Relaxed structures from a DFT study of these cases:
- a 2-atom Cu cluster on Si(100)-(2×1), with one NH2 and one H on each dimer, and every NH2 on the same side of the row
- a single Cu adatom on Si(100)-(2×1), with one NH2 and one H on each dimer, and every NH2 on the same side of the row
- a 3-atom Cu cluster on Si(100)-(2×1), with one NH2 and one H on each dimer, and every NH2 on the same side of the row
- a 4-atom Cu cluster on Si(100)-(2×1), with one NH2 and one H on each dimer, and every NH2 on the same side of the row
- a 5-atom Cu cluster on Si(100)-(2×1), with one NH2 and one H on each dimer, and every NH2 on the same side of the row
- a 6-atom Cu cluster on Si(100)-(2×1), with one NH2 and one H on each dimer, and every NH2 on the same side of the row

They can include metastable forms and reference structures, such as a clean host or a free molecule. Learned potentials proposed many of the starting structures, and made any amorphous part.

A slab (Cu2H28N4Si56), relaxed in r2SCAN+rVV10 with the first 32 atoms held:
90
Lattice="10.8715 0 0 0 10.8715 0 0 0 29.7" pbc="T T F"
H 0.806 0.806 2.006
H 6.239 0.804 2
H 1.912 1.912 2.006
H 7.35 1.914 2
H 3.524 3.524 2.006
H 8.957 3.522 2
H 4.63 4.63 2.006
H 10.068 4.632 2
H 0.804 6.239 2
H 6.242 6.242 2.006
H 7.348 7.348 2.006
H 1.914 7.35 2
H 3.522 8.957 2
H 8.959 8.959 2.006
H 4.632 10.068 2
H 10.066 10.066 2.006
Si 0 0 2.928
Si 5.436 0 2.928
Si 2.718 2.718 2.928
Si 8.154 2.718 2.928
Si 0 5.436 2.928
Si 5.436 5.436 2.928
Si 2.718 8.154 2.928
Si 8.154 8.154 2.928
Si 4.077 1.359 4.287
Si 9.513 1.359 4.287
Si 1.359 4.077 4.287
Si 6.795 4.077 4.287
Si 4.077 6.795 4.287
Si 9.513 6.795 4.287
Si 1.359 9.513 4.287
Si 6.795 9.513 4.287
Si 5.457 2.698 5.644
Si 10.852 2.737 5.636
Si 8.171 5.422 5.637
Si 2.695 5.459 5.644
Si 0.017 8.136 5.646
Si 5.415 8.175 5.649
Si 2.74 10.846 5.643
Si 8.134 0.021 5.651
Si 1.351 1.35 6.918
Si 4.076 4.08 6.925
Si 6.801 6.799 6.931
Si 9.508 9.506 6.939
Si 6.799 1.37 7.082
Si 9.517 4.083 7.052
Si 1.36 6.803 7.077
Si 4.069 9.509 7.085
Si 2.725 2.693 8.229
Si 5.437 5.441 8.242
Si 10.866 0.003 8.251
Si 8.173 8.133 8.271
Si 0.01 5.421 8.447
Si 5.439 0.001 8.465
Si 8.173 2.742 8.468
Si 2.712 8.139 8.49
Si 9.62 1.344 9.728
Si 4.027 1.43 9.722
Si 6.75 4.173 9.722
Si 4.162 6.731 9.732
Si 6.879 9.467 9.712
Si 1.307 9.602 9.734
Si 1.548 4.002 9.78
Si 9.471 6.852 9.843
Cu 10.645 4.961 10.813
Si 2.239 0.509 10.943
Si 4.993 3.208 10.935
Si 10.315 8.805 10.925
Si 0.534 2.222 11.035
Si 3.332 4.94 11.022
Si 7.581 5.988 10.984
Si 5.909 7.725 10.963
Si 8.609 10.494 10.963
Cu 10.566 6.821 12.091
H 2.623 0.119 12.337
H 5.386 2.795 12.321
H 7.867 5.613 12.405
H 10.665 8.444 12.457
N 8.272 0.116 12.598
N 5.563 8.235 12.593
H 7.82 1.014 12.712
N 0.22 2.557 12.707
N 3.05 5.378 12.685
H 5.104 9.132 12.682
H 2.165 5.869 12.818
H 10.812 3.5 12.957
H 10.565 1.867 13.228
H 5.063 7.557 13.158
H 7.812 10.306 13.19
H 3.065 4.6 13.334

A slab (Cu2H28N4Si56), relaxed in r2SCAN+rVV10 with the first 32 atoms held:
90
Lattice="10.8715 0 0 0 10.8715 0 0 0 29.7" pbc="T T F"
H 0.806 0.806 2.006
H 6.239 0.804 2
H 1.912 1.912 2.006
H 7.35 1.914 2
H 3.524 3.524 2.006
H 8.957 3.522 2
H 4.63 4.63 2.006
H 10.068 4.632 2
H 0.804 6.239 2
H 6.242 6.242 2.006
H 7.348 7.348 2.006
H 1.914 7.35 2
H 3.522 8.957 2
H 8.959 8.959 2.006
H 4.632 10.068 2
H 10.066 10.066 2.006
Si 0 0 2.928
Si 5.436 0 2.928
Si 2.718 2.718 2.928
Si 8.154 2.718 2.928
Si 0 5.436 2.928
Si 5.436 5.436 2.928
Si 2.718 8.154 2.928
Si 8.154 8.154 2.928
Si 4.077 1.359 4.287
Si 9.513 1.359 4.287
Si 1.359 4.077 4.287
Si 6.795 4.077 4.287
Si 4.077 6.795 4.287
Si 9.513 6.795 4.287
Si 1.359 9.513 4.287
Si 6.795 9.513 4.287
Si 8.136 0.02 5.638
Si 5.449 2.698 5.639
Si 10.844 2.746 5.644
Si 8.179 5.424 5.649
Si 2.694 5.463 5.644
Si 0.025 8.126 5.645
Si 5.415 8.169 5.645
Si 2.745 10.844 5.644
Si 1.364 1.364 6.908
Si 4.076 4.087 6.921
Si 6.794 6.798 6.936
Si 9.508 9.5 6.917
Si 6.789 1.352 7.057
Si 9.528 4.102 7.089
Si 1.363 6.797 7.091
Si 4.065 9.487 7.084
Si 2.684 2.754 8.232
Si 5.451 5.416 8.249
Si 0.026 10.847 8.21
Si 8.146 8.167 8.262
Si 8.133 2.738 8.432
Si 5.429 10.854 8.447
Si 0.029 5.451 8.517
Si 2.737 8.111 8.519
Si 9.583 1.307 9.611
Si 4.037 1.478 9.631
Si 6.697 4.095 9.736
Si 9.429 6.875 9.748
Si 1.265 9.545 9.748
Si 1.486 4.037 9.792
Si 4.187 6.673 9.771
Si 6.833 9.447 9.756
Si 2.135 0.566 10.825
Si 0.434 2.241 10.904
Si 7.646 5.896 10.932
Si 8.619 10.476 10.888
Si 3.395 4.822 11.044
Si 5.966 7.634 11.006
Si 10.298 8.706 10.972
Si 5.091 3.045 11.125
Cu 4.138 0.883 11.934
Cu 6.375 1.333 12.2
H 2.591 0.325 12.343
H 8.043 5.524 12.33
N 8.155 0.418 12.441
H 10.665 8.366 12.384
H 5.315 0.052 12.632
N 10.719 2.449 12.555
H 8.929 1.022 12.738
H 10.102 3.246 12.677
N 3.118 5.35 12.684
N 5.677 8.087 12.653
H 5.279 9.01 12.799
H 2.423 6.065 12.854
H 5.202 7.401 13.227
H 7.972 10.626 13.192
H 0.561 2.495 13.272
H 3.074 4.642 13.403

A slab (Cu2H28N4Si56), relaxed in r2SCAN+rVV10 with the first 32 atoms held:
90
Lattice="10.8715 0 0 0 10.8715 0 0 0 29.7" pbc="T T F"
H 0.806 0.806 2.006
H 6.239 0.804 2
H 1.912 1.912 2.006
H 7.35 1.914 2
H 3.524 3.524 2.006
H 8.957 3.522 2
H 4.63 4.63 2.006
H 10.068 4.632 2
H 0.804 6.239 2
H 6.242 6.242 2.006
H 7.348 7.348 2.006
H 1.914 7.35 2
H 3.522 8.957 2
H 8.959 8.959 2.006
H 4.632 10.068 2
H 10.066 10.066 2.006
Si 0 0 2.928
Si 5.436 0 2.928
Si 2.718 2.718 2.928
Si 8.154 2.718 2.928
Si 0 5.436 2.928
Si 5.436 5.436 2.928
Si 2.718 8.154 2.928
Si 8.154 8.154 2.928
Si 4.077 1.359 4.287
Si 9.513 1.359 4.287
Si 1.359 4.077 4.287
Si 6.795 4.077 4.287
Si 4.077 6.795 4.287
Si 9.513 6.795 4.287
Si 1.359 9.513 4.287
Si 6.795 9.513 4.287
Si 5.455 2.69 5.643
Si 8.18 5.413 5.643
Si 2.698 5.458 5.643
Si 0.016 8.144 5.641
Si 5.418 8.174 5.644
Si 2.736 10.852 5.647
Si 8.13 0.021 5.653
Si 10.854 2.737 5.652
Si 1.357 1.351 6.937
Si 4.072 4.07 6.919
Si 6.81 6.803 6.919
Si 9.52 9.52 6.937
Si 6.771 1.344 7.085
Si 9.517 4.084 7.083
Si 1.355 6.804 7.06
Si 4.079 9.513 7.073
Si 5.477 5.402 8.216
Si 2.715 2.717 8.253
Si 8.16 8.159 8.252
Si 0.02 10.857 8.276
Si 8.144 2.707 8.454
Si 0.016 5.467 8.467
Si 2.727 8.144 8.453
Si 5.418 10.842 8.506
Si 9.571 1.304 9.702
Si 4.005 1.432 9.749
Si 1.453 4.064 9.707
Si 6.745 4.125 9.72
Si 9.476 6.889 9.728
Si 6.861 9.426 9.748
Si 4.248 6.629 9.782
Si 1.306 9.603 9.881
Cu 3.035 8.24 10.763
Si 2.105 0.701 10.947
Si 0.404 2.38 10.937
Si 7.719 5.9 10.925
Si 4.956 3.198 10.956
Si 3.243 4.899 11.025
Si 6.032 7.617 11.037
Si 10.311 8.697 11.001
Si 8.621 10.425 10.973
H 5.365 2.796 12.339
H 8.114 5.489 12.314
Cu 2.575 9.786 12.302
H 10.639 8.31 12.411
H 2.36 0.525 12.54
N 8.266 0.075 12.596
N 0.048 2.893 12.563
N 2.888 5.374 12.647
H 7.79 0.965 12.676
H 10.45 3.784 12.658
N 5.889 8.004 12.728
H 2.7 6.355 12.818
H 5.033 8.503 12.961
H 10.466 2.212 13.161
H 2.291 4.776 13.202
H 7.78 10.265 13.169
H 5.99 7.218 13.359

A slab (Cu2H28N4Si56), relaxed in r2SCAN+rVV10 with the first 32 atoms held:
90
Lattice="10.8715 0 0 0 10.8715 0 0 0 29.7" pbc="T T F"
H 0.806 0.806 2.006
H 6.239 0.804 2
H 1.912 1.912 2.006
H 7.35 1.914 2
H 3.524 3.524 2.006
H 8.957 3.522 2
H 4.63 4.63 2.006
H 10.068 4.632 2
H 0.804 6.239 2
H 6.242 6.242 2.006
H 7.348 7.348 2.006
H 1.914 7.35 2
H 3.522 8.957 2
H 8.959 8.959 2.006
H 4.632 10.068 2
H 10.066 10.066 2.006
Si 0 0 2.928
Si 5.436 0 2.928
Si 2.718 2.718 2.928
Si 8.154 2.718 2.928
Si 0 5.436 2.928
Si 5.436 5.436 2.928
Si 2.718 8.154 2.928
Si 8.154 8.154 2.928
Si 4.077 1.359 4.287
Si 9.513 1.359 4.287
Si 1.359 4.077 4.287
Si 6.795 4.077 4.287
Si 4.077 6.795 4.287
Si 9.513 6.795 4.287
Si 1.359 9.513 4.287
Si 6.795 9.513 4.287
Si 8.122 0.024 5.641
Si 5.449 2.697 5.647
Si 10.86 2.741 5.645
Si 2.696 5.447 5.647
Si 8.181 5.414 5.642
Si 0.024 8.126 5.642
Si 5.413 8.186 5.639
Si 2.74 10.859 5.646
Si 1.374 1.373 6.938
Si 4.064 4.061 6.942
Si 6.798 6.804 6.906
Si 9.504 9.508 6.904
Si 6.78 1.357 7.082
Si 9.528 4.081 7.076
Si 1.355 6.78 7.079
Si 4.081 9.526 7.079
Si 10.862 0 8.207
Si 5.434 5.45 8.211
Si 8.163 8.145 8.235
Si 2.709 2.723 8.314
Si 8.165 2.711 8.447
Si 2.731 8.143 8.445
Si 0.018 5.414 8.502
Si 5.442 10.864 8.509
Si 9.576 1.278 9.696
Si 6.757 4.172 9.659
Si 4.166 6.743 9.705
Si 9.451 6.861 9.724
Si 6.886 9.433 9.729
Si 1.271 9.554 9.653
Si 4.016 1.42 9.794
Si 1.432 4.006 9.817
Si 4.988 3.332 10.944
Si 7.644 5.945 10.927
Si 10.364 8.671 10.914
Si 2.107 0.448 10.958
Si 0.434 2.192 11.004
Si 3.249 5.005 10.999
Si 5.945 7.669 10.968
Si 8.645 10.396 10.961
Cu 3.615 1.837 12.14
H 5.505 3.011 12.329
H 8.011 5.529 12.318
H 10.783 8.303 12.305
H 2.404 10.751 12.327
N 8.139 0.083 12.516
N 10.719 2.401 12.629
N 3.053 5.56 12.635
N 5.617 8.175 12.6
H 5.156 9.07 12.707
H 9.986 3.087 12.762
H 2.41 6.327 12.788
H 8.807 0.65 13.025
H 7.68 10.294 13.129
H 5.146 7.49 13.182
H 0.584 2.545 13.321
H 2.882 4.819 13.314
Cu 2.913 2.476 14.185

A slab (Cu2H28N4Si56), relaxed in PBEsol with the first 32 atoms held:
90
Lattice="10.8715 0 0 0 10.8715 0 0 0 29.7" pbc="T T F"
H 0.806 0.806 2.006
H 6.239 0.804 2
H 1.912 1.912 2.006
H 7.35 1.914 2
H 3.524 3.524 2.006
H 8.957 3.522 2
H 4.63 4.63 2.006
H 10.068 4.632 2
H 0.804 6.239 2
H 6.242 6.242 2.006
H 7.348 7.348 2.006
H 1.914 7.35 2
H 3.522 8.957 2
H 8.959 8.959 2.006
H 4.632 10.068 2
H 10.066 10.066 2.006
Si 0 0 2.928
Si 5.436 0 2.928
Si 2.718 2.718 2.928
Si 8.154 2.718 2.928
Si 0 5.436 2.928
Si 5.436 5.436 2.928
Si 2.718 8.154 2.928
Si 8.154 8.154 2.928
Si 4.077 1.359 4.287
Si 9.513 1.359 4.287
Si 1.359 4.077 4.287
Si 6.795 4.077 4.287
Si 4.077 6.795 4.287
Si 9.513 6.795 4.287
Si 1.359 9.513 4.287
Si 6.795 9.513 4.287
Si 8.131 0.024 5.64
Si 5.457 2.707 5.643
Si 10.848 2.738 5.644
Si 8.168 5.412 5.646
Si 2.701 5.452 5.637
Si 0.025 8.138 5.634
Si 5.42 8.171 5.636
Si 2.734 10.848 5.64
Si 1.348 1.348 6.925
Si 4.095 4.1 6.932
Si 6.769 6.775 6.931
Si 9.527 9.527 6.915
Si 1.37 6.803 7.05
Si 6.795 1.363 7.069
Si 9.507 4.073 7.075
Si 4.075 9.5 7.054
Si 2.743 2.699 8.206
Si 8.179 8.13 8.194
Si 10.862 0.004 8.279
Si 5.371 5.499 8.311
Si 0.028 5.432 8.436
Si 5.426 10.866 8.442
Si 8.148 2.712 8.477
Si 2.736 8.136 8.452
Si 6.889 9.439 9.639
Si 4.002 1.406 9.711
Si 1.457 3.999 9.657
Si 6.697 4.139 9.694
Si 9.451 6.83 9.685
Si 1.345 9.574 9.717
Si 9.575 1.307 9.77
Si 4.061 6.781 9.893
Si 2.183 0.541 10.929
Si 0.503 2.289 10.942
Si 4.921 3.2 10.916
Si 7.679 5.891 10.901
Si 6.056 7.643 10.893
Si 10.314 8.666 10.859
Si 8.608 10.361 10.947
Si 3.191 4.863 10.992
Cu 1.6 8.42 11.768
Cu 3.844 8.09 11.995
H 5.312 2.817 12.328
H 8.038 5.569 12.331
H 10.84 8.263 12.318
H 2.554 0.196 12.353
N 0.132 2.986 12.488
N 5.743 8.22 12.586
N 8.012 10.585 12.599
H 7.487 0.581 12.742
N 2.647 5.054 12.659
H 0.838 3.656 12.828
H 2.337 6.029 12.835
H 6.227 9.109 12.792
H 10.639 2.405 13.241
H 5.975 7.55 13.324
H 8.714 10.505 13.338
H 3.347 4.806 13.364

A slab (Cu2H28N4Si56), relaxed in rev-vdW-DF2 with the first 32 atoms held:
90
Lattice="10.8715 0 0 0 10.8715 0 0 0 29.7" pbc="T T F"
H 0.806 0.806 2.006
H 6.239 0.804 2
H 1.912 1.912 2.006
H 7.35 1.914 2
H 3.524 3.524 2.006
H 8.957 3.522 2
H 4.63 4.63 2.006
H 10.068 4.632 2
H 0.804 6.239 2
H 6.242 6.242 2.006
H 7.348 7.348 2.006
H 1.914 7.35 2
H 3.522 8.957 2
H 8.959 8.959 2.006
H 4.632 10.068 2
H 10.066 10.066 2.006
Si 0 0 2.928
Si 5.436 0 2.928
Si 2.718 2.718 2.928
Si 8.154 2.718 2.928
Si 0 5.436 2.928
Si 5.436 5.436 2.928
Si 2.718 8.154 2.928
Si 8.154 8.154 2.928
Si 4.077 1.359 4.287
Si 9.513 1.359 4.287
Si 1.359 4.077 4.287
Si 6.795 4.077 4.287
Si 4.077 6.795 4.287
Si 9.513 6.795 4.287
Si 1.359 9.513 4.287
Si 6.795 9.513 4.287
Si 0.027 8.137 5.65
Si 8.135 0.02 5.653
Si 5.455 2.707 5.655
Si 10.851 2.736 5.656
Si 8.168 5.416 5.657
Si 2.702 5.455 5.652
Si 5.416 8.171 5.65
Si 2.733 10.848 5.653
Si 9.529 9.523 6.943
Si 1.351 1.347 6.952
Si 4.09 4.097 6.956
Si 6.768 6.777 6.954
Si 6.791 1.358 7.087
Si 9.514 4.079 7.093
Si 1.378 6.81 7.085
Si 4.066 9.495 7.085
Si 2.735 2.707 8.247
Si 8.169 8.136 8.231
Si 5.378 5.489 8.339
Si 0.006 10.862 8.312
Si 8.149 2.715 8.492
Si 0.033 5.438 8.474
Si 2.734 8.141 8.522
Si 5.419 10.861 8.475
Si 1.458 4.011 9.72
Si 6.708 4.132 9.736
Si 9.448 6.833 9.726
Si 6.876 9.44 9.696
Si 9.574 1.31 9.781
Si 3.997 1.404 9.752
Si 1.335 9.573 9.816
Si 4.085 6.77 9.948
Si 10.278 8.673 10.93
Si 2.18 0.563 11.004
Si 0.474 2.299 10.989
Si 4.946 3.176 10.973
Si 7.697 5.874 10.963
Si 6.064 7.634 10.964
Si 8.59 10.395 10.991
Si 3.214 4.852 11.062
Cu 1.555 8.367 11.925
Cu 3.813 8.119 12.164
H 2.57 0.261 12.429
H 5.35 2.778 12.376
H 8.068 5.54 12.385
H 10.726 8.27 12.399
N 0.011 2.969 12.531
N 8.011 10.661 12.648
N 2.694 4.997 12.744
N 5.77 8.2 12.666
H 7.463 0.644 12.783
H 6.241 9.09 12.885
H 0.707 3.591 12.958
H 2.329 5.933 12.975
H 10.44 2.376 13.231
H 3.395 4.741 13.442
H 6.004 7.528 13.401
H 8.714 10.608 13.387

A slab (Cu2H28N4Si56), relaxed in PBEsol with the first 32 atoms held:
90
Lattice="10.8715 0 0 0 10.8715 0 0 0 29.7" pbc="T T F"
H 0.806 0.806 2.006
H 6.239 0.804 2
H 1.912 1.912 2.006
H 7.35 1.914 2
H 3.524 3.524 2.006
H 8.957 3.522 2
H 4.63 4.63 2.006
H 10.068 4.632 2
H 0.804 6.239 2
H 6.242 6.242 2.006
H 7.348 7.348 2.006
H 1.914 7.35 2
H 3.522 8.957 2
H 8.959 8.959 2.006
H 4.632 10.068 2
H 10.066 10.066 2.006
Si 0 0 2.928
Si 5.436 0 2.928
Si 2.718 2.718 2.928
Si 8.154 2.718 2.928
Si 0 5.436 2.928
Si 5.436 5.436 2.928
Si 2.718 8.154 2.928
Si 8.154 8.154 2.928
Si 4.077 1.359 4.287
Si 9.513 1.359 4.287
Si 1.359 4.077 4.287
Si 6.795 4.077 4.287
Si 4.077 6.795 4.287
Si 9.513 6.795 4.287
Si 1.359 9.513 4.287
Si 6.795 9.513 4.287
Si 8.121 0.025 5.638
Si 5.449 2.695 5.644
Si 10.857 2.742 5.639
Si 2.695 5.449 5.642
Si 8.182 5.414 5.639
Si 0.024 8.124 5.639
Si 5.413 8.187 5.636
Si 2.742 10.858 5.643
Si 1.373 1.376 6.928
Si 4.061 4.061 6.935
Si 6.799 6.806 6.901
Si 9.503 9.507 6.899
Si 6.778 1.354 7.077
Si 9.53 4.082 7.068
Si 1.355 6.777 7.073
Si 4.084 9.527 7.073
Si 5.436 5.445 8.201
Si 8.161 8.148 8.233
Si 10.868 10.868 8.195
Si 2.7 2.73 8.305
Si 8.17 2.706 8.431
Si 2.738 8.137 8.43
Si 0.022 5.41 8.493
Si 5.443 10.862 8.506
Si 6.769 4.17 9.642
Si 1.277 9.544 9.634
Si 9.582 1.276 9.677
Si 4.171 6.739 9.689
Si 9.455 6.857 9.705
Si 6.888 9.435 9.734
Si 4.009 1.426 9.77
Si 1.429 4.009 9.818
Si 2.101 0.451 10.928
Si 4.984 3.336 10.908
Si 7.647 5.947 10.904
Si 10.364 8.671 10.885
Si 8.663 10.394 10.947
Si 0.435 2.185 10.99
Si 3.255 5.003 10.985
Si 5.95 7.657 10.956
Cu 3.554 1.902 12.078
H 5.45 2.987 12.323
H 8.014 5.529 12.306
H 10.782 8.304 12.289
H 2.415 10.792 12.324
N 8.212 0.096 12.518
N 10.715 2.353 12.628
N 3.1 5.554 12.633
N 5.615 8.125 12.603
H 5.151 9.027 12.723
H 10.011 3.081 12.775
H 2.415 6.293 12.806
H 8.918 0.676 12.986
H 5.115 7.416 13.149
H 7.779 10.303 13.161
H 0.616 2.475 13.311
H 2.955 4.776 13.302
Cu 2.799 2.582 14.096

A slab (Cu2H28N4Si56), relaxed in rev-vdW-DF2 with the first 32 atoms held:
90
Lattice="10.8715 0 0 0 10.8715 0 0 0 29.7" pbc="T T F"
H 0.806 0.806 2.006
H 6.239 0.804 2
H 1.912 1.912 2.006
H 7.35 1.914 2
H 3.524 3.524 2.006
H 8.957 3.522 2
H 4.63 4.63 2.006
H 10.068 4.632 2
H 0.804 6.239 2
H 6.242 6.242 2.006
H 7.348 7.348 2.006
H 1.914 7.35 2
H 3.522 8.957 2
H 8.959 8.959 2.006
H 4.632 10.068 2
H 10.066 10.066 2.006
Si 0 0 2.928
Si 5.436 0 2.928
Si 2.718 2.718 2.928
Si 8.154 2.718 2.928
Si 0 5.436 2.928
Si 5.436 5.436 2.928
Si 2.718 8.154 2.928
Si 8.154 8.154 2.928
Si 4.077 1.359 4.287
Si 9.513 1.359 4.287
Si 1.359 4.077 4.287
Si 6.795 4.077 4.287
Si 4.077 6.795 4.287
Si 9.513 6.795 4.287
Si 1.359 9.513 4.287
Si 6.795 9.513 4.287
Si 5.414 8.187 5.648
Si 8.12 0.023 5.65
Si 5.447 2.697 5.658
Si 10.862 2.74 5.655
Si 2.696 5.445 5.658
Si 8.181 5.414 5.651
Si 0.023 8.125 5.651
Si 2.74 10.86 5.657
Si 6.799 6.806 6.923
Si 9.502 9.508 6.921
Si 1.376 1.374 6.962
Si 4.062 4.058 6.967
Si 6.779 1.356 7.1
Si 9.53 4.081 7.091
Si 1.355 6.778 7.095
Si 4.082 9.528 7.096
Si 10.858 0.001 8.23
Si 5.433 5.454 8.235
Si 8.165 8.144 8.264
Si 2.712 2.719 8.357
Si 8.165 2.711 8.468
Si 0.02 5.412 8.528
Si 2.731 8.143 8.466
Si 5.441 10.864 8.54
Si 9.572 1.278 9.731
Si 6.76 4.177 9.684
Si 4.166 6.747 9.739
Si 1.269 9.555 9.678
Si 9.455 6.859 9.759
Si 6.888 9.432 9.767
Si 4.021 1.415 9.853
Si 1.43 4.008 9.861
Si 2.1 0.436 11.015
Si 0.428 2.191 11.048
Si 5 3.339 10.993
Si 3.251 5.01 11.042
Si 7.649 5.941 10.972
Si 5.946 7.669 11.012
Si 10.371 8.668 10.957
Si 8.647 10.395 11.006
Cu 3.624 1.834 12.227
H 5.564 3.061 12.377
H 8.023 5.509 12.367
H 10.806 8.29 12.351
H 2.341 10.679 12.376
N 8.132 0.093 12.566
N 10.702 2.402 12.683
N 3.059 5.573 12.688
N 5.613 8.182 12.654
H 9.971 3.106 12.814
H 2.404 6.343 12.842
H 5.15 9.087 12.759
H 8.807 0.669 13.076
H 5.132 7.493 13.237
H 7.668 10.301 13.188
H 0.567 2.535 13.39
H 2.898 4.832 13.383
Cu 2.943 2.432 14.322

A slab (Cu3H28N4Si56, net moment 1 μB), relaxed in r2SCAN+rVV10 with the first 32 atoms held:
91
Lattice="10.8715 0 0 0 10.8715 0 0 0 29.7" pbc="T T F"
H 0.806 0.806 2.006
H 6.239 0.804 2
H 1.912 1.912 2.006
H 7.35 1.914 2
H 3.524 3.524 2.006
H 8.957 3.522 2
H 4.63 4.63 2.006
H 10.068 4.632 2
H 0.804 6.239 2
H 6.242 6.242 2.006
H 7.348 7.348 2.006
H 1.914 7.35 2
H 3.522 8.957 2
H 8.959 8.959 2.006
H 4.632 10.068 2
H 10.066 10.066 2.006
Si 0 0 2.928
Si 5.436 0 2.928
Si 2.718 2.718 2.928
Si 8.154 2.718 2.928
Si 0 5.436 2.928
Si 5.436 5.436 2.928
Si 2.718 8.154 2.928
Si 8.154 8.154 2.928
Si 4.077 1.359 4.287
Si 9.513 1.359 4.287
Si 1.359 4.077 4.287
Si 6.795 4.077 4.287
Si 4.077 6.795 4.287
Si 9.513 6.795 4.287
Si 1.359 9.513 4.287
Si 6.795 9.513 4.287
Si 8.136 0.023 5.647
Si 5.46 2.704 5.646
Si 10.854 2.73 5.631
Si 8.166 5.417 5.632
Si 2.699 5.457 5.647
Si 0.021 8.139 5.645
Si 5.414 8.175 5.651
Si 2.735 10.849 5.651
Si 1.359 1.364 6.935
Si 4.081 4.084 6.932
Si 6.796 6.793 6.934
Si 9.521 9.52 6.933
Si 9.509 4.071 7.026
Si 6.821 1.386 7.075
Si 1.356 6.797 7.075
Si 4.072 9.509 7.086
Si 8.164 8.155 8.249
Si 10.869 0.012 8.271
Si 2.724 2.724 8.253
Si 5.439 5.441 8.269
Si 5.455 0.011 8.446
Si 10.854 5.402 8.431
Si 8.195 2.752 8.491
Si 2.713 8.135 8.493
Si 4.044 1.43 9.7
Si 6.777 4.168 9.74
Si 6.887 9.478 9.698
Si 1.314 9.596 9.732
Si 9.608 1.349 9.772
Si 1.457 4.049 9.765
Si 4.173 6.756 9.766
Si 9.471 6.872 9.762
Cu 10.092 4.684 10.62
Si 2.277 0.499 10.931
Si 4.999 3.198 10.924
Si 10.335 8.771 10.923
Si 0.561 2.222 10.981
Si 3.31 4.909 10.954
Si 7.644 5.965 10.98
Si 5.972 7.725 10.968
Si 8.614 10.467 10.986
Cu 10.692 6.633 11.864
H 2.667 0.104 12.329
H 5.351 2.812 12.335
Cu 0.92 4.575 12.29
H 7.872 5.666 12.431
H 10.726 8.257 12.383
N 8.197 0.064 12.614
N 5.714 8.245 12.622
H 7.712 0.948 12.693
N 0.385 2.588 12.736
N 2.866 5.174 12.687
H 5.041 8.984 12.776
H 2.834 6.142 12.982
H 10.304 2.594 13.079
H 7.681 10.234 13.133
H 0.937 1.982 13.335
H 3.432 4.651 13.346
H 5.594 7.525 13.322

A slab (Cu3H28N4Si56, net moment 1 μB), relaxed in r2SCAN+rVV10 with the first 32 atoms held:
91
Lattice="10.8715 0 0 0 10.8715 0 0 0 29.7" pbc="T T F"
H 0.806 0.806 2.006
H 6.239 0.804 2
H 1.912 1.912 2.006
H 7.35 1.914 2
H 3.524 3.524 2.006
H 8.957 3.522 2
H 4.63 4.63 2.006
H 10.068 4.632 2
H 0.804 6.239 2
H 6.242 6.242 2.006
H 7.348 7.348 2.006
H 1.914 7.35 2
H 3.522 8.957 2
H 8.959 8.959 2.006
H 4.632 10.068 2
H 10.066 10.066 2.006
Si 0 0 2.928
Si 5.436 0 2.928
Si 2.718 2.718 2.928
Si 8.154 2.718 2.928
Si 0 5.436 2.928
Si 5.436 5.436 2.928
Si 2.718 8.154 2.928
Si 8.154 8.154 2.928
Si 4.077 1.359 4.287
Si 9.513 1.359 4.287
Si 1.359 4.077 4.287
Si 6.795 4.077 4.287
Si 4.077 6.795 4.287
Si 9.513 6.795 4.287
Si 1.359 9.513 4.287
Si 6.795 9.513 4.287
Si 10.851 2.738 5.648
Si 8.167 5.419 5.645
Si 2.706 5.454 5.63
Si 0.019 8.14 5.633
Si 5.413 8.173 5.649
Si 2.734 10.847 5.645
Si 8.134 0.021 5.65
Si 5.458 2.702 5.652
Si 1.354 1.353 6.928
Si 4.072 4.079 6.936
Si 6.786 6.787 6.937
Si 9.512 9.507 6.933
Si 1.368 6.799 7.027
Si 6.798 1.362 7.084
Si 9.512 4.087 7.075
Si 4.048 9.486 7.077
Si 2.714 2.71 8.251
Si 5.419 5.443 8.276
Si 8.152 8.143 8.257
Si 0.003 10.86 8.26
Si 0.037 5.458 8.434
Si 5.425 10.851 8.447
Si 8.169 2.728 8.485
Si 2.687 8.108 8.496
Si 9.57 1.28 9.739
Si 4.008 1.393 9.7
Si 6.706 4.118 9.732
Si 6.851 9.446 9.708
Si 1.264 9.522 9.742
Si 1.39 3.975 9.763
Si 4.102 6.715 9.787
Si 9.446 6.847 9.773
Cu 0.753 6.186 10.631
Si 2.245 0.427 10.918
Si 4.927 3.166 10.935
Si 7.544 5.962 10.916
Si 0.539 2.115 10.954
Si 3.205 4.889 10.979
Si 5.889 7.708 10.987
Si 10.327 8.685 10.993
Si 8.605 10.401 10.972
Cu 9.669 5.609 11.869
H 2.631 0.079 12.329
H 5.328 2.773 12.333
Cu 0.825 4.463 12.288
H 8.042 5.584 12.385
H 10.643 8.43 12.434
N 8.235 0.058 12.6
N 5.654 8.245 12.634
H 7.626 0.866 12.657
N 0.258 2.528 12.69
N 2.822 5.042 12.735
H 5.085 9.073 12.759
H 10.162 2.469 12.982
H 2.727 5.987 13.086
H 7.853 10.205 13.198
H 0.806 1.961 13.328
H 5.39 7.551 13.319
H 3.43 4.512 13.35
